Relaxed surfaces of Na3Mo3CdCuO12 (Ia-3)

Miller indices refer to the conventional cell with roughly a = 13.0 Å. A slab's termination, or an adsorbate's site, needn't be the most stable one. Unless it was free, the lattice is the bulk crystal's, which may come from another functional.

A (110) slab (8 Cd, 8 Cu, 24 Mo, 24 Na and 96 O atoms), relaxed in r2SCAN with the first 102 atoms held:
160
Lattice="11.2205 0 0 -3.7402 10.5788 0 0 0 35.0362" pbc="T T F"
O 4.566 6.213 11.899
O 5.537 3.312 11.991
O 8.567 4.384 12.002
O 7.448 7.232 12.003
O 0.032 3.103 12.144
O 1.944 7.469 12.108
Na 10.279 0.665 12.221
Mo 2.843 5.924 12.167
Na 2.799 9.922 12.206
Mo -0.897 4.601 12.26
O 5.129 9.116 12.834
O 7.9 1.438 12.924
O 2.915 2.503 12.975
O -1.086 7.995 13.041
Mo 4.637 2.591 13.359
Na 6.539 5.281 13.359
Mo 8.377 7.88 13.359
Na -0.941 10.57 13.359
O 5.129 0.938 13.743
O -3.32 9.575 13.677
O 2.463 5.283 13.794
O -0.595 5.229 13.884
Na 0.941 3.302 14.511
Na 0.941 7.269 14.497
Mo 4.637 8.622 14.457
O 10.134 1.677 14.61
Mo 8.377 2.01 14.551
O 2.915 8.999 14.574
O 5.018 3.679 14.727
O 8.076 6.788 14.715
O 5.018 6.893 14.716
O 8.076 3.731 14.819
O 1.944 1.133 15.532
O 0.032 9.418 15.508
Cd 0 0 15.649
Cu 5.61 0 15.649
Cu -1.87 5.289 15.649
Cd 3.74 5.289 15.649
O 7.448 1.161 15.79
O 5.537 9.446 15.766
O -0.595 6.848 16.48
O 2.463 3.686 16.582
O -0.595 3.791 16.584
O 2.463 6.899 16.572
O 4.566 1.58 16.725
Mo -0.897 8.568 16.748
O -2.654 8.901 16.689
Mo 2.843 1.957 16.841
Na 6.539 3.31 16.802
Na 6.539 7.277 16.787
O 8.076 5.349 17.414
O 5.018 5.296 17.505
O 10.801 1.004 17.622
O 2.352 9.641 17.555
Na 8.421 0.009 17.94
Mo -0.897 2.698 17.94
Na 0.941 5.298 17.94
Mo 2.843 7.988 17.94
O 8.567 2.583 18.258
O 4.566 8.075 18.324
O -0.42 9.14 18.375
O 2.352 1.463 18.465
Mo 8.377 5.977 19.038
Na 4.681 0.657 19.092
Mo 4.637 4.655 19.131
Na -2.799 9.913 19.077
O 5.537 3.11 19.191
O 7.448 7.476 19.154
O 0.032 3.347 19.295
O -1.086 6.195 19.297
O 1.944 7.266 19.308
O 2.915 4.366 19.399
O 7.06 0.435 20.113
O 6.092 10.054 20.089
Cu 1.87 2.645 20.23
Cd 7.48 2.645 20.23
Cd 0 7.934 20.23
Cu 5.61 7.934 20.23
O 7.9 4.855 20.347
O 5.129 5.814 20.371
O 0.825 0.923 21.061
O 3.708 1.942 21.165
O -1.944 8.602 21.152
O 1.086 9.673 21.163
Mo 10.323 0.634 21.329
O 9.424 2.18 21.269
O 3.772 8.392 21.305
Na -0.941 4.633 21.368
Na 2.799 5.955 21.383
Mo 2.843 9.891 21.422
O 1.389 3.827 21.995
O 0.42 6.728 22.085
O 6.655 7.793 22.136
O 6.394 2.706 22.202
Mo 4.637 2.591 22.52
Na 6.539 5.281 22.52
Mo 8.377 7.88 22.52
Na -0.941 10.57 22.52
O 4.16 4.286 22.838
O 8.869 6.227 22.905
O 3.145 10.519 23.045
O 6.203 10.573 22.955
O 9.233 1.8 7.392
O 3.527 8.691 7.45
Na 1.962 1.783 7.951
O 4.046 0.227 8.237
O -2.972 10.538 8.26
Na 4.904 10.316 8.54
O 0.225 3.201 8.623
Mo 9.733 2.707 8.768
O 3.723 6.144 8.815
Mo 3.075 7.791 8.857
O 8.668 4.104 9.056
O 1.291 7.594 9.066
Na 1.017 5.28 9.152
Mo 4.494 0.899 9.746
O 6.179 1.513 9.701
Mo -3.015 9.777 9.819
O -1.897 8.371 9.898
O 3.33 2.258 9.953
Na 4.437 4.359 10.019
Na 8.531 6.181 10.089
O 6.542 9.201 10.068
O 9.418 1.609 10.177
O 3.757 8.728 10.223
Cd 0.072 8.059 10.891
Cd 7.541 2.631 11.023
O 2.302 4.725 10.995
O -0.441 5.774 10.992
O 1.155 0.422 11.057
O 0.612 10.265 11.08
Cu 1.75 2.51 11.227
Cu 5.473 7.931 11.193
Na 4.748 8.43 23.483
Na 8.142 1.907 23.559
Mo 0.886 3.376 23.65
Mo 0.963 7.307 23.719
O 4.238 1.515 23.838
O -0.817 3.838 23.804
O 2.703 6.921 23.859
O -2.403 8.952 23.905
O 1.053 1.601 23.978
O 0.709 9.05 24.064
Cu 9.126 5.151 24.687
Cu 1.714 10.57 24.672
O 7.619 3.793 24.823
O 1.847 4.246 24.825
O 5.557 6.656 24.761
Cd 7.487 10.54 24.778
Cd 3.845 5.19 24.912
O -0.002 6.495 24.914
O 6.517 1.255 25.596
O 8.287 6.574 25.842
Na -1.281 8.115 25.808
O 6.709 9.061 26.028
Mo 6.581 2.996 26.076
O 4.978 3.795 26.068
Mo 6.646 7.238 26.094
O 7.319 3.134 27.602
O 6.038 6.749 27.594

A (110) slab (8 Cd, 8 Cu, 24 Mo, 24 Na and 96 O atoms), relaxed in r2SCAN with the first 102 atoms held:
160
Lattice="11.2205 0 0 -3.7402 10.5788 0 0 0 35.0362" pbc="T T F"
O 4.335 0.06 11.991
O 1.277 0.006 12.081
O -1.389 4.352 12.132
O 3.32 6.293 12.198
Na 8.421 0.009 12.516
Mo -0.897 2.698 12.516
Na 0.941 5.298 12.516
Mo 2.843 7.988 12.516
O 1.086 7.873 12.834
O 0.825 2.786 12.9
O 7.06 3.851 12.951
O 6.092 6.752 13.041
Mo 4.637 0.688 13.615
O 3.708 2.186 13.731
Na 4.681 4.624 13.654
Na 8.421 5.946 13.669
Mo -2.843 9.945 13.708
O -1.944 8.399 13.767
O 6.394 0.906 13.873
O 9.424 1.977 13.884
O 3.772 8.636 13.872
O 6.655 9.656 13.976
O 2.352 4.764 14.665
O -0.42 5.724 14.689
Cu 1.87 2.645 14.806
Cd 7.48 2.645 14.806
Cd 0 7.934 14.806
Cu 5.61 7.934 14.806
O 1.389 0.525 14.947
O 0.42 10.144 14.923
O 4.566 6.213 15.637
O 5.537 3.312 15.729
O 8.567 4.384 15.739
O 7.448 7.232 15.741
O 1.944 7.469 15.846
O 0.032 3.103 15.882
Mo 2.843 5.924 15.905
Na 2.799 9.922 15.944
Na 10.279 0.665 15.959
Mo -0.897 4.601 15.998
O 5.129 9.116 16.572
O 7.9 1.438 16.662
O 2.915 2.503 16.712
O -1.086 7.995 16.779
Mo 4.637 2.591 17.097
Na 6.539 5.281 17.097
Mo 8.377 7.88 17.097
Na -0.941 10.57 17.097
O -3.32 9.575 17.415
O 5.129 0.938 17.481
O 2.463 5.283 17.532
O -0.595 5.229 17.622
Na 0.941 3.302 18.249
Na 0.941 7.269 18.234
Mo 4.637 8.622 18.195
O 10.134 1.677 18.348
Mo 8.377 2.01 18.288
O 2.915 8.999 18.312
O 5.018 3.679 18.465
O 8.076 6.788 18.452
O 5.018 6.893 18.454
O 8.076 3.731 18.556
O 0.032 9.418 19.246
O 1.944 1.133 19.27
Cd 0 0 19.387
Cu 5.61 0 19.387
Cu -1.87 5.289 19.387
Cd 3.74 5.289 19.387
O 7.448 1.161 19.528
O 5.537 9.446 19.504
O -0.595 6.848 20.218
O 2.463 3.686 20.32
O -0.595 3.791 20.322
O 2.463 6.899 20.309
O -2.654 8.901 20.426
O 4.566 1.58 20.463
Na 6.539 3.31 20.54
Na 6.539 7.277 20.525
Mo -0.897 8.568 20.486
Mo 2.843 1.957 20.579
O 5.018 5.296 21.242
O 8.076 5.349 21.152
O 2.352 9.641 21.293
O 10.801 1.004 21.359
Na 8.421 0.009 21.677
Mo -0.897 2.698 21.677
Na 0.941 5.298 21.677
Mo 2.843 7.988 21.677
O 8.567 2.583 21.995
O 4.566 8.075 22.062
O -0.42 9.14 22.112
O 2.352 1.463 22.203
Na 4.681 0.657 22.83
Mo 8.377 5.977 22.776
Na -2.799 9.913 22.815
O 5.537 3.11 22.928
Mo 4.637 4.655 22.869
O 7.448 7.476 22.892
O 0.032 3.347 23.033
O -1.086 6.195 23.035
O 1.944 7.266 23.045
O 2.915 4.366 23.137
O 0.38 7.481 7.347
O 1.553 4.172 7.588
Mo 1.048 7.696 8.892
O 0.808 1.784 8.993
Mo 0.839 3.578 9.011
O 2.72 6.97 8.992
O -0.832 4.205 9.201
O 1.144 9.456 9.238
Na 8.858 2.57 9.285
Na 4.464 8.389 9.338
Cd 0.065 0.042 10.138
O 7.42 4.116 10.121
O -0.029 6.947 10.125
Cd 3.628 5.336 10.159
O 5.567 6.434 10.152
Cu 5.787 0.098 10.334
O 1.855 4.08 10.446
Cu -1.624 5.6 10.355
O 6.827 1.533 11
O 9.929 1.631 11.123
O 6.294 8.96 11.061
O 4.765 3.637 11.193
O 8.326 6.849 11.214
O 3.258 9.058 11.17
Mo 6.513 3.271 11.331
Mo 6.585 7.211 11.392
Na -0.758 8.658 11.522
Na 2.66 2.137 11.574
O 6.897 0.348 23.833
Cu 1.962 2.711 23.86
O 7.91 4.791 24.018
O 5.175 5.812 24.068
Cd -0.01 7.955 24.066
O 6.45 10.163 24.13
Cu 6.012 8.114 24.24
Cd 7.342 2.511 24.263
O 3.657 1.992 24.687
O -1.856 9.095 24.81
O 0.901 1.595 25.033
Na -1.073 4.419 24.99
O 4.243 8.401 25.03
Na 3.108 6.376 25.119
O 9.317 2.221 25.22
Mo 3.074 9.749 25.225
Mo 10.523 0.881 25.338
O 1.428 9.043 25.297
O -1.125 6.573 25.89
O 7.265 7.367 25.879
O 6.029 3.004 26.026
Na 6.364 5.303 25.984
Mo -2.279 7.926 26.114
Mo 4.236 2.802 26.169
O 3.596 4.443 26.228
O 7.159 0.01 26.657
O 10.672 0.233 26.923
Na 1.89 0.419 27.39
O 3.676 1.874 27.528
O -2.054 8.709 27.636

A (211) slab (8 Cd, 8 Cu, 24 Mo, 24 Na and 96 O atoms), relaxed in r2SCAN with the first 72 atoms held:
160
Lattice="11.2205 0 0 0 18.323 0 0 0 27.5852" pbc="T T F"
O 3.708 8.227 11.539
O 9.424 0.922 11.573
Na 2.799 3.443 11.584
Na 8.421 5.733 11.576
Mo 2.843 12.551 11.553
Mo 8.377 14.841 11.607
O 3.708 1.075 11.783
O 9.424 8.122 11.776
O 2.915 16.417 12.1
Cu 1.87 0 12.241
Cd 7.48 0 12.241
Mo 4.637 6.871 12.187
Cu 1.87 9.162 12.241
Cd 7.48 9.162 12.241
O 8.567 11.134 12.18
Mo 4.637 16.033 12.187
Mo 10.323 2.29 12.295
O 6.394 7.189 12.303
Mo 10.323 11.452 12.295
O 0.825 1.906 12.383
O 5.537 10.201 12.706
O 0.032 17.248 12.699
Mo 6.583 3.482 12.875
Mo 0.897 5.773 12.929
O 0.032 10.096 12.943
Na 6.539 12.59 12.907
Na 0.941 14.88 12.898
O 5.537 17.401 12.909
O 4.826 3.541 13.208
O 10.395 5.656 13.306
O 2.463 12.809 13.282
O 8.076 14.573 13.327
O 5.018 14.665 13.276
O 7.06 1.855 13.448
O 1.389 7.396 13.423
O 10.625 12.808 13.387
O 7.512 4.722 13.725
O 1.797 4.464 13.753
O 9.832 2.675 13.948
O 4.16 6.553 13.882
O 2.915 9.992 13.963
O 8.567 17.39 13.98
Na 4.681 1.153 14.22
Na 10.279 8.024 14.229
Mo 10.323 17.131 14.198
Mo 4.637 10.26 14.252
O 2.352 0.141 14.361
O 7.9 9.044 14.451
O 10.625 15.507 14.826
Na 0.941 2.29 14.894
Cd 3.74 4.581 14.886
Cu 9.35 4.581 14.886
Na 6.539 6.871 14.877
Na 0.941 11.452 14.894
O 5.018 11.887 14.892
O 8.076 11.977 14.946
Cd 3.74 13.742 14.886
Cu 9.35 13.742 14.886
O 2.463 15.598 14.88
Na 6.539 16.033 14.877
O 10.801 0.117 15.321
O 5.129 9.021 15.411
Na 8.421 1.138 15.543
Mo 2.843 17.224 15.52
Na 2.799 8.009 15.551
Mo 8.377 10.353 15.574
O 8.869 6.487 15.824
O 10.134 10.095 15.792
O 4.566 17.492 15.809
O 3.32 2.608 15.889
O 11.188 4.44 16.046
O 5.684 4.698 16.018
O 6.883 8.214 7.323
O 1.283 0.738 7.351
O 10.166 1.178 8.843
O 4.443 8.272 8.78
Mo 0.704 1.177 8.889
Mo 6.186 7.968 8.857
O 3.983 0.263 9.063
O 9.821 9.336 9.187
O 1.241 2.888 9.357
O 6.47 6.271 9.414
Na 0.825 10.484 9.354
O 10.121 6.403 9.516
Cd 11.209 13.891 9.484
Cd 0.005 4.548 9.649
Na 2.921 16.64 9.625
Na 8.241 2.063 9.762
O 4.528 3.018 9.776
Cu 5.562 4.631 9.779
Na 2.726 7.065 9.791
Na 8.242 11.244 9.782
O 6.827 9.247 10.02
O 1.171 18.23 10.093
Mo 10.335 8.045 10.23
Mo 4.655 1.3 10.27
O 6.39 0.927 10.504
O 0.843 8.384 10.483
O 5.076 15.749 10.547
Na 10.255 17.308 10.547
Na 4.612 10.129 10.552
O 10.783 11.84 10.612
O 2.029 13.837 10.626
O 7.678 13.515 10.706
O 2.335 10.916 11.008
O 4.198 5.521 11.149
O 7.902 16.463 11.071
O 6.974 3.743 11.17
O 9.93 3.664 11.207
O 1.266 5.563 11.182
O 4.554 12.54 11.275
O 10.153 14.872 11.297
O 0.425 7.375 16.183
O 6.033 1.754 16.251
O 5.099 14.66 16.348
O 8.372 3.378 16.427
O 10.462 13.194 16.419
O 2.688 5.748 16.524
O 2.645 12.144 16.45
Mo 6.618 3.359 16.808
Mo 0.902 5.766 16.809
Na 0.555 15.226 16.865
O 7.55 10.202 17.116
O 7.557 15.575 17.147
O 1.968 17.328 17.091
Cu 5.806 0.184 17.373
Cu 5.81 9.096 17.395
Cd 0.089 0.127 17.514
O 7.909 0.115 17.538
Mo 8.342 6.876 17.497
O 6.576 7.34 17.465
O 2.217 9.445 17.455
Mo 2.866 2.355 17.614
Cd 11.208 9.113 17.574
O 1.058 1.99 17.698
O 4.784 10.646 17.848
Mo 3.039 11.019 17.784
O 10.219 16.703 17.799
Na 10.047 3.845 18.084
Na 4.735 5.53 18.087
Mo 5.248 15.15 18.056
Mo 8.406 16.798 18.112
O 9.39 8.121 18.184
Mo 10.573 12.725 18.151
O 3.833 1.041 18.251
O 0.136 11.138 18.293
O 5.564 16.908 18.428
O 6.299 3.536 18.483
O 3.214 3.776 18.51
O 8.511 5.451 18.455
O 0.525 5.656 18.482
Na 6.865 11.974 18.459
O 3.545 15.089 18.68
O 9.005 12.681 18.866
O 0.44 13.955 18.876
O 6.074 13.981 19.01
Cu 2.354 13.691 19.062
Na 3.378 17.333 19.088
O 2.699 11.809 19.317
O 8.155 16.609 19.779

A (100) slab (8 Cd, 8 Cu, 24 Mo, 24 Na and 96 O atoms), relaxed in r2SCAN with the first 68 atoms held:
160
Lattice="12.9563 0 0 0 12.9563 0 0 0 28.4297" pbc="T T F"
Mo 0 3.239 11.626
Mo 6.478 9.717 11.626
Na 6.478 3.239 11.702
Na 0 9.717 11.702
O 3.926 2.751 12.081
O 9.03 3.727 12.081
O 2.552 9.23 12.081
O 10.404 10.205 12.081
O 2.047 0.577 12.569
O 10.909 5.901 12.569
O 4.431 7.055 12.569
O 8.525 12.379 12.569
O 12.214 2.047 12.734
O 0.743 4.431 12.734
O 7.221 8.525 12.734
O 5.736 10.909 12.734
Cd 0 0 13.311
Cd 6.478 0 13.311
Na 9.717 1.609 13.311
Mo 3.239 1.685 13.311
Mo 9.717 4.793 13.311
Na 3.239 4.869 13.311
Cd 0 6.478 13.311
Cd 6.478 6.478 13.311
Na 9.717 8.087 13.311
Mo 3.239 8.164 13.311
Na 3.239 11.347 13.311
Mo 9.717 11.271 13.311
O 7.221 2.047 13.888
O 5.736 4.431 13.888
O 12.214 8.525 13.888
O 0.743 10.909 13.888
O 4.431 0.577 14.054
O 8.525 5.901 14.054
O 2.047 7.055 14.054
O 10.909 12.379 14.054
O 2.552 2.751 14.542
O 10.404 3.727 14.542
O 3.926 9.23 14.542
O 9.03 10.205 14.542
Na 0 3.239 14.92
Na 6.478 9.717 14.92
Mo 6.478 3.239 14.997
Mo 0 9.717 14.997
O 0.577 0.743 15.358
O 12.379 5.736 15.358
O 5.901 7.221 15.358
O 7.055 12.214 15.358
O 9.23 1.23 15.863
O 3.727 5.248 15.863
O 10.205 7.709 15.863
O 2.751 11.726 15.863
O 5.248 2.552 16.063
O 7.709 3.926 16.063
O 1.23 9.03 16.063
O 11.726 10.404 16.063
Mo 1.685 0 16.55
Na 4.869 0 16.55
Mo 8.164 0 16.55
Na 11.347 0 16.55
Cu 3.239 3.239 16.55
Cu 9.717 3.239 16.55
Na 1.609 6.478 16.55
Mo 4.793 6.478 16.55
Na 8.087 6.478 16.55
Mo 11.271 6.478 16.55
Cu 3.239 9.717 16.55
Cu 9.717 9.717 16.55
O 6.044 1.879 7.647
O 6.913 4.599 7.647
O 0.435 8.357 7.647
O 12.522 11.077 7.647
Na 0 3.239 8.48
Na 6.478 9.717 8.48
Mo 6.478 3.239 8.6
Mo 0 9.717 8.6
O 12.114 1.027 8.828
O 0.842 5.451 8.828
O 7.32 7.505 8.828
O 5.636 11.93 8.828
O 3.565 1.091 9.429
O 9.391 5.387 9.429
O 2.913 7.569 9.429
O 10.043 11.865 9.429
O 7.869 2.722 9.694
O 5.087 3.756 9.694
O 11.565 9.2 9.694
O 1.391 10.235 9.694
Mo 11.19 0.137 10.016
Na 8.01 0.287 9.985
Na 4.946 6.192 9.985
Mo 1.766 6.341 10.016
Mo 8.244 6.615 10.016
Na 11.424 6.765 9.985
Na 1.532 12.67 9.985
Mo 4.712 12.819 10.016
Cu 3.299 3.046 10.13
Cu 9.657 3.433 10.13
Cu 3.179 9.524 10.13
Cu 9.777 9.911 10.13
O 1.272 2.618 10.561
O 11.684 3.86 10.561
O 5.206 9.096 10.561
O 7.75 10.338 10.561
O 10.152 1.33 10.82
O 2.804 5.148 10.82
O 9.282 7.808 10.82
O 3.674 11.627 10.82
O 5.9 0.596 11.182
O 7.057 5.882 11.182
O 0.579 7.074 11.182
O 12.378 12.36 11.182
O 2.762 1.228 17.237
O 11.701 2.543 17.169
O 1.255 3.935 17.169
O 10.194 5.25 17.237
O 3.716 7.707 17.237
O 7.733 9.021 17.169
O 5.223 10.413 17.169
O 9.24 11.728 17.237
O 7.027 0.708 17.768
O 5.929 5.771 17.768
O 12.407 7.186 17.768
O 0.549 12.249 17.768
Na 6.478 3.239 18.036
Na 0 9.717 18.036
Mo 0 3.239 18.206
Mo 6.478 9.717 18.206
O 8.943 2.803 18.607
O 4.014 3.675 18.607
O 10.492 9.282 18.607
O 2.465 10.153 18.607
O 0.689 1.974 19.268
O 12.267 4.504 19.268
O 5.789 8.452 19.268
O 7.167 10.983 19.268
O 10.556 0.403 19.536
O 2.4 6.076 19.536
O 8.879 6.881 19.536
O 4.078 12.554 19.536
Na 2.939 1.703 19.554
Na 10.017 4.776 19.554
Na 3.539 8.181 19.554
Na 9.417 11.254 19.554
Cd 12.698 0.056 19.776
Cd 0.259 6.423 19.776
Cd 6.737 6.534 19.776
Cd 6.219 12.901 19.776
Mo 9.368 1.746 19.977
Mo 3.588 4.732 19.977
Mo 10.066 8.224 19.977
Mo 2.89 11.21 19.977
O 7.888 1.005 20.665
O 5.068 5.473 20.665
O 11.546 7.483 20.665
O 1.41 11.951 20.665
O 10.092 2.833 21.093
O 2.864 3.645 21.093
O 9.343 9.312 21.093
O 3.614 10.123 21.093
